Relaxed surfaces of Cu2InGaSe4 (I-4)

Miller indices refer to the conventional cell with roughly a = 5.8 Å, c = 11.5 Å. A slab's termination, or an adsorbate's site, needn't be the most stable one. Unless it was free, the lattice is the bulk crystal's, which may come from another functional.

A (110) slab (6 Cu, 3 Ga, 3 In and 12 Se atoms), relaxed in r2SCAN with the first 8 atoms held:
24
Lattice="6.9831 0 0 -2.3267 6.5841 0 0 0 24.5519" pbc="T T F"
Se 3.542 2.424 11.202
Cu 3.492 0 11.326
Ga -1.163 3.292 11.326
Se -1.104 5.729 11.45
Cu 0 0 13.342
Se -0.126 2.407 13.35
In 2.328 3.292 13.342
Se 2.345 5.901 13.334
Se 3.516 2.496 7.056
Se -1.129 5.777 7.163
Ga 3.195 0.341 7.851
Cu 5.453 3.524 7.869
Cu 2.476 3.111 9.108
Se 2.192 5.602 9.344
In 4.605 6.562 9.307
Se 0.071 2.588 9.351
Se -1.115 5.627 15.223
Ga 1.12 6.567 15.354
Se 3.598 2.423 15.456
Cu -0.98 3.13 15.541
In 6.68 0.409 16.794
Cu 1.942 3.44 16.762
Se 2.167 5.737 17.349
Se -0.041 2.713 17.7

A (110) slab (12 Cu, 6 Ga, 6 In and 24 Se atoms), relaxed in r2SCAN:
48
Lattice="8.0642 0 0 0 11.4027 0 0 0 26.4364" pbc="T T F"
Se 7.818 10.213 6.881
Se 1.786 3.615 7.801
Cu 1.084 8.782 7.959
Ga 6.006 9.349 8.142
Cu 7.986 0.033 8.989
Se 5.977 7.046 9.04
In 4.21 11.297 8.964
Se 6.168 1.659 9.116
Se 1.879 1.513 9.165
Cu 3.069 4.979 9.16
In 0.155 5.556 9.185
Se 2.24 7.29 9.203
Cu 6.054 8.583 10.936
Se 0.036 10.011 11.021
Cu 1.981 2.689 11.241
Ga 6.046 2.788 11.196
Se 3.995 4.134 11.152
Ga 2.075 8.642 11.247
Se 4.077 10.008 11.327
Se 0.006 4.15 11.383
Se 6.168 7.278 13.109
In 8.022 0.036 13.233
In 4.075 5.738 13.203
Cu 7.998 5.723 13.183
Se 1.883 7.157 13.16
Cu 4.098 0.021 13.253
Se 2.149 1.455 13.276
Se 5.928 1.576 13.328
Se 8.019 4.306 15.11
Se 4.026 9.852 15.053
Ga 1.957 2.941 15.19
Cu 2.051 8.391 15.195
Ga 6.051 8.49 15.24
Se 0.037 9.835 15.284
Se 3.996 4.31 15.415
Cu 6.043 2.882 15.501
Se 1.792 1.589 17.233
Se 2.153 7.214 17.272
Se 5.928 7.361 17.321
Cu 0.963 10.68 17.276
In 3.877 11.258 17.252
Se 6.12 1.344 17.396
Cu 4.11 5.735 17.447
In 7.886 5.596 17.473
Ga 6.09 3.647 18.295
Cu 2.948 3.08 18.477
Se 2.247 9.317 18.635
Se 4.278 4.512 19.556

A (101) slab (6 Cu, 3 Ga, 3 In and 12 Se atoms), relaxed in r2SCAN with the first 10 atoms held:
24
Lattice="5.7023 0 0 -2.8511 6.3745 0 0 0 29.1161" pbc="T T F"
Se 1.508 5.755 11.746
Cu 2.851 3.824 12.27
Se 1.519 1.888 12.804
Cu 0 6.374 13.545
Se -1.508 4.563 14.129
In 0 2.549 14.82
Se 4.184 0.54 15.501
Ga 2.851 5.098 16.095
Se 1.508 3.204 16.846
Cu 2.851 1.274 17.37
Se 1.247 4.32 7.377
Cu 2.811 5.74 8.113
Cu 2.579 3.063 8.806
Se 1.437 0.8 9.07
In 0.151 5.087 9.588
Se 4.263 3.139 10.425
Ga 0.009 1.247 11.007
Se -1.362 5.722 17.916
Cu 0.076 3.916 18.68
Se 4.305 2.012 19.154
In 2.832 6.272 20.001
Ga 2.455 2.353 20.59
Se 1.246 4.366 20.746
Se 1.612 0.612 21.852

A (102) slab (12 Cu, 6 Ga, 6 In and 24 Se atoms), relaxed in r2SCAN with the first 16 atoms held:
48
Lattice="5.7023 0 0 0 16.1272 0 0 0 24.6382" pbc="T T F"
Se 4.37 6.057 11.202
In 0 -0.001 11.307
Se 4.195 2.128 11.289
Cu 0 4.031 11.307
Cu 0 8.062 11.307
Ga 0 12.094 11.307
Se 4.184 14.005 11.318
Se 4.359 10.06 11.42
Se 1.519 12.104 13.218
Ga 2.851 2.014 13.323
Se 1.332 3.925 13.334
In 2.851 6.046 13.323
Se 1.344 8.175 13.305
Cu 2.851 10.078 13.323
Cu 2.851 14.11 13.323
Se 1.508 16.107 13.436
Se 4.3 10.084 6.984
Se 4.192 1.808 7.075
Se 4.169 14.049 7.068
Se 4.1 6.131 7.247
Cu 5.262 8.124 7.804
Cu 5.227 12.083 7.787
Ga 5.276 15.918 7.802
In 5.234 3.963 7.991
Cu 2.972 2.015 9.155
In 2.987 10.162 9.151
Cu 3.011 14.071 9.165
Se 1.523 16.121 9.184
Ga 2.823 6.174 9.304
Se 1.36 8.057 9.333
Se 1.359 12.244 9.295
Se 1.608 4.004 9.469
Se 4.375 2.079 15.239
Se 4.324 14.232 15.246
Se 4.176 9.901 15.316
In 0.01 11.945 15.346
Cu 0.072 0.09 15.421
Se 4.372 5.977 15.438
Ga 0.067 8.005 15.43
Cu 0.263 4.08 15.519
Ga 2.505 14.135 16.729
In 2.334 2.177 16.829
Cu 2.408 6.096 16.798
Cu 2.378 10.053 16.818
Se 1.29 8.084 17.427
Se 1.512 12.135 17.497
Se 1.301 16.011 17.516
Se 1.258 4.245 17.675

A (112) slab (8 Cu, 4 Ga, 4 In and 16 Se atoms), relaxed in r2SCAN with the first 16 atoms held:
32
Lattice="6.9831 0 0 0 8.0642 0 0 0 25.1015" pbc="T T F"
Se 5.76 1.892 10.492
Se 2.454 4.024 10.462
Se 5.769 6.172 10.479
Se 2.311 0.008 10.664
Cu 0 0 11.347
Cu 3.492 2.016 11.347
In 0 4.032 11.347
Ga 3.492 6.048 11.347
Se 3.441 2.14 13.771
Se 3.432 5.924 13.784
Se 0.126 8.056 13.754
Se 6.966 4.04 13.956
In 4.655 0 14.639
Ga 1.163 2.016 14.639
Cu 4.655 4.032 14.639
Cu 1.163 6.048 14.639
Se 1.092 2.148 7.197
Se 1.059 5.892 7.207
Se 4.781 8.059 7.158
Se 4.623 4.043 7.294
Ga 5.778 2.052 8.008
Cu 2.347 4.073 8.001
Cu 5.8 5.998 7.996
In 2.29 8.026 7.979
Se 1.201 1.845 17.04
Se 4.559 3.869 17.105
Se 1.195 5.766 17.086
Cu 5.848 1.912 17.21
Ga 5.852 5.819 17.21
Cu 2.229 7.825 17.163
Se 4.613 7.914 17.3
In 2.241 3.765 18.939
